Relaxed point defects in LiPt7 (Fm-3m)

Each is one defect in a periodic cell, named by the atoms that it adds and removes. Nearby atoms may have rearranged, and its site needn't be the most stable one. Unless it was free, the lattice is the bulk crystal's, which may come from another functional.

One Pt vacancy (Li6Pt41), relaxed in LDA:
47
Lattice="7.7001 -3.85 3.85 7.7001 3.85 -3.85 -3.85 3.85 7.7001" pbc="T T T"
Pt 7.7 1.953 -1.936
Pt 7.699 3.915 -0.065
Pt 3.855 0.01 0.007
Li 7.7 0.004 0.004
Pt 11.545 0.007 0.01
Pt 1.918 1.923 0.037
Pt 5.787 1.941 -0.014
Pt 9.612 1.942 -0.01
Li 3.85 3.85 0
Li 0 0.063 0.063
Pt 1.915 0.041 1.923
Pt 5.788 -0.01 1.942
Pt 9.613 -0.014 1.941
Pt 13.482 0.037 1.923
Pt 3.861 1.928 1.922
Pt 7.7 1.925 1.925
Pt 11.539 1.922 1.928
Pt 1.918 3.813 1.927
Pt 5.787 3.864 1.909
Pt 7.7 -1.936 1.953
Pt 3.85 5.802 1.952
Pt 1.915 1.927 3.809
Li 0 3.787 3.787
Pt 3.855 3.843 3.84
Li 7.7 3.846 3.846
Pt 5.785 -1.927 3.891
Pt 7.702 -0.065 3.915
Li 3.85 0 3.85
Pt 5.788 1.908 3.86
Pt 9.613 1.909 3.864
Pt 1.925 5.775 3.85
Pt 5.779 5.786 3.854
Pt 0 1.936 5.748
Pt 0 5.748 5.748
Pt 1.912 0.01 5.758
Pt 5.785 -0.041 5.777
Pt 3.85 1.936 5.786
Pt 7.7 1.898 5.786
Pt 1.929 3.846 5.764
Pt -1.925 3.85 5.775
Pt 5.775 3.85 5.775
Pt 9.621 3.854 5.786
Pt 7.7 5.764 5.764
Pt 5.782 -1.923 7.663
Pt 3.845 -0.01 7.693
Pt 1.925 1.925 7.7
Pt 5.771 1.914 7.696
